Relaxed structures: Im-3m Li(110) on Pbcn FeAl3Si2(100)

14 cells of Li(110) on 2 of FeAl3Si2(100), with [1-1-3] along [011]; the film is strained by −2.2% and −3.5% in the plane and +1.9% along its normal. The learned potential PET-MAD placed the film on the substrate, for up to three pairs of terminations. DFT then relaxed up to 6 Å on each side of the interface, with the rest of the substrate held and the rest of the film rigid, and the same atoms of each slab alone.

The interface (Al48Fe16Li70Si32), relaxed in r2SCAN+rVV10:
166
Lattice="6.0138 9.3819 0 -6.0138 9.3819 0 0 0 35.84" pbc="T T F"
Si -1.174 6.5 6.678
Si -4.845 11.194 6.68
Si 1.169 11.194 6.68
Si -1.174 15.882 6.678
Al -0.819 3.368 6.832
Al 0.816 8.049 6.822
Al -0.819 12.75 6.832
Al 0.816 17.431 6.822
Al 2.97 4.712 7.395
Al -2.978 9.402 7.404
Al 3.036 9.402 7.404
Al 2.97 14.094 7.395
Fe -3.134 7.052 7.764
Fe 2.879 7.052 7.764
Fe -2.885 11.745 7.764
Fe 3.129 11.745 7.764
Al -0.754 1.224 8.377
Al 0.748 5.914 8.377
Al -0.754 10.606 8.377
Al 0.748 15.296 8.377
Si 1.107 3.21 8.691
Si -1.113 7.902 8.688
Si 4.901 7.902 8.688
Si 1.107 12.592 8.691
Si -1.927 3.174 9.666
Si -4.09 7.865 9.672
Si 1.924 7.865 9.672
Si -1.927 12.556 9.666
Al -2.275 5.886 9.779
Al 3.739 5.886 9.779
Al -3.742 10.576 9.786
Al 2.272 10.576 9.786
Al -0.011 4.674 10.61
Al 0.003 9.365 10.61
Al -0.011 14.056 10.61
Al 0.003 18.747 10.61
Fe 0.109 2.319 10.664
Fe -0.111 7.011 10.662
Fe 0.109 11.701 10.664
Fe -0.111 16.393 10.662
Al -2.23 8.074 11.46
Al 3.783 8.074 11.46
Al -3.785 12.767 11.461
Al 2.229 12.767 11.461
Si 1.951 6.154 11.634
Si -1.954 10.844 11.638
Si 4.06 10.844 11.638
Si 1.951 15.535 11.634
Si -1.069 6.133 12.665
Si -4.96 10.834 12.683
Si 1.072 10.825 12.663
Si -1.065 15.506 12.665
Al -0.765 3.399 12.832
Al 0.756 8.097 12.816
Al -0.76 12.785 12.819
Al 0.752 17.472 12.836
Al -2.997 9.367 13.64
Al 3.037 9.365 13.645
Al 2.981 14.049 13.639
Al 2.993 4.676 13.65
Fe -3.133 7.011 13.664
Fe 2.883 7.008 13.662
Fe -2.89 11.71 13.67
Fe 3.13 11.696 13.668
Al 0.713 5.842 14.505
Al -0.728 10.542 14.514
Al 0.725 15.234 14.539
Al -0.726 1.16 14.566
Si -1.091 7.888 14.633
Si 4.929 7.87 14.644
Si 1.082 12.561 14.636
Si 1.08 3.195 14.652
Si 1.764 7.948 15.504
Si -1.823 3.227 15.595
Si -4.147 7.897 15.608
Si -1.849 12.595 15.586
Al -2.24 5.916 15.851
Al 3.704 5.957 15.912
Al 2.244 10.618 15.872
Al -3.717 10.658 15.876
Fe 0.137 11.703 16.549
Fe 0.192 2.348 16.599
Fe -0.172 7.037 16.552
Fe -0.16 16.393 16.579
Al -0.051 4.724 16.89
Al -5.778 9.372 16.925
Al 0.055 9.36 16.909
Al -0.2 14.028 16.902
Al 3.8 8.451 17.13
Al -3.719 12.942 17.423
Al 2.184 12.865 17.411
Al -2.293 8.111 17.477
Si 1.798 15.609 17.484
Si 1.877 6.689 17.603
Si -1.815 11.077 17.598
Si 4.187 11.129 17.593
Li -4.068 10.691 18.837
Li -1.692 15.757 18.856
Li -2.261 5.582 18.975
Li 0.492 11.183 19.086
Li -0.181 3.123 19.196
Li -0.122 7.286 19.185
Li -4.647 7.795 19.371
Li 2.302 8.618 19.543
Li 5.143 9.661 19.479
Li 0.908 14.198 19.543
Li -1.875 12.681 19.583
Li 1.765 5.194 19.669
Li -1.763 9.551 19.739
Li 3.138 11.858 19.851
Li -2.422 7.482 21.732
Li -0.33 5.419 21.839
Li -4.586 9.58 21.827
Li 1.856 3.381 21.88
Li 4.816 8.162 21.907
Li 0.172 8.922 21.889
Li 0.557 12.22 21.904
Li -1.595 14.318 21.921
Li -0.759 2.158 22.033
Li 2.193 6.875 22.018
Li 3.086 13.66 21.993
Li 2.69 10.18 22.1
Li -1.96 10.936 22.149
Li 0.944 15.638 22.088
Li -0.541 3.857 24.456
Li 2.037 5.197 24.456
Li -2.688 5.867 24.456
Li -0.111 7.207 24.456
Li -4.836 7.878 24.456
Li 2.466 8.548 24.456
Li -2.259 9.218 24.456
Li 5.044 9.888 24.456
Li 0.319 10.558 24.456
Li -4.407 11.228 24.456
Li 2.896 11.898 24.456
Li -1.829 12.568 24.456
Li 0.748 13.909 24.456
Li -1.4 15.919 24.456
Li -0.759 2.187 26.899
Li 1.819 3.527 26.899
Li -0.329 5.538 26.899
Li 2.248 6.878 26.899
Li -2.477 7.548 26.899
Li 4.825 8.218 26.899
Li 0.1 8.888 26.899
Li -4.625 9.559 26.899
Li 2.678 10.229 26.899
Li -2.047 10.899 26.899
Li 0.53 12.239 26.899
Li 3.107 13.579 26.899
Li -1.618 14.249 26.899
Li 0.959 15.59 26.899
Li -0.556 3.869 29.289
Li 2.022 5.209 29.289
Li -2.703 5.879 29.289
Li -0.126 7.219 29.289
Li -4.851 7.889 29.289
Li 2.451 8.56 29.289
Li -2.274 9.23 29.289
Li 5.029 9.9 29.289
Li 0.303 10.57 29.289
Li -4.422 11.24 29.289
Li 2.881 11.91 29.289
Li -1.844 12.58 29.289
Li 0.733 13.921 29.289
Li -1.415 15.931 29.289

The strained slab of Im-3m Li(110) alone (Li70), relaxed in r2SCAN+rVV10:
70
Lattice="6.0138 9.3819 0 -6.0138 9.3819 0 0 0 23.04" pbc="T T F"
Li -0.561 3.862 6.69
Li 2.016 5.203 6.69
Li -2.709 5.873 6.69
Li -0.131 7.213 6.69
Li -4.856 7.883 6.69
Li 2.446 8.553 6.69
Li -2.279 9.223 6.69
Li 5.023 9.894 6.69
Li 0.298 10.564 6.69
Li -4.427 11.234 6.69
Li 2.876 11.904 6.69
Li -1.85 12.574 6.69
Li 0.728 13.914 6.69
Li -1.42 15.925 6.69
Li -0.764 2.181 9.078
Li 1.813 3.521 9.078
Li -0.334 5.532 9.078
Li 2.243 6.872 9.078
Li -2.482 7.542 9.078
Li 4.82 8.212 9.078
Li 0.095 8.882 9.078
Li -4.63 9.553 9.078
Li 2.673 10.223 9.078
Li -2.053 10.893 9.078
Li 0.525 12.233 9.078
Li 3.102 13.573 9.078
Li -1.623 14.243 9.078
Li 0.954 15.584 9.078
Li -0.545 3.849 11.517
Li 2.033 5.19 11.517
Li -2.692 5.86 11.517
Li -0.115 7.2 11.517
Li -4.84 7.87 11.517
Li 2.462 8.54 11.517
Li -2.263 9.21 11.517
Li 5.04 9.881 11.517
Li 0.315 10.551 11.517
Li -4.411 11.221 11.517
Li 2.892 11.891 11.517
Li -1.833 12.561 11.517
Li 0.744 13.902 11.517
Li -1.404 15.912 11.517
Li -0.763 2.18 13.961
Li 1.815 3.52 13.961
Li -0.333 5.53 13.961
Li 2.244 6.871 13.961
Li -2.481 7.541 13.961
Li 4.821 8.211 13.961
Li 0.096 8.881 13.961
Li -4.629 9.551 13.961
Li 2.674 10.222 13.961
Li -2.051 10.892 13.961
Li 0.526 12.232 13.961
Li 3.103 13.572 13.961
Li -1.622 14.242 13.961
Li 0.955 15.583 13.961
Li -0.56 3.861 16.35
Li 2.018 5.202 16.35
Li -2.708 5.872 16.35
Li -0.13 7.212 16.35
Li -4.855 7.882 16.35
Li 2.447 8.552 16.35
Li -2.278 9.223 16.35
Li 5.024 9.893 16.35
Li 0.299 10.563 16.35
Li -4.426 11.233 16.35
Li 2.877 11.903 16.35
Li -1.848 12.573 16.35
Li 0.729 13.914 16.35
Li -1.419 15.924 16.35
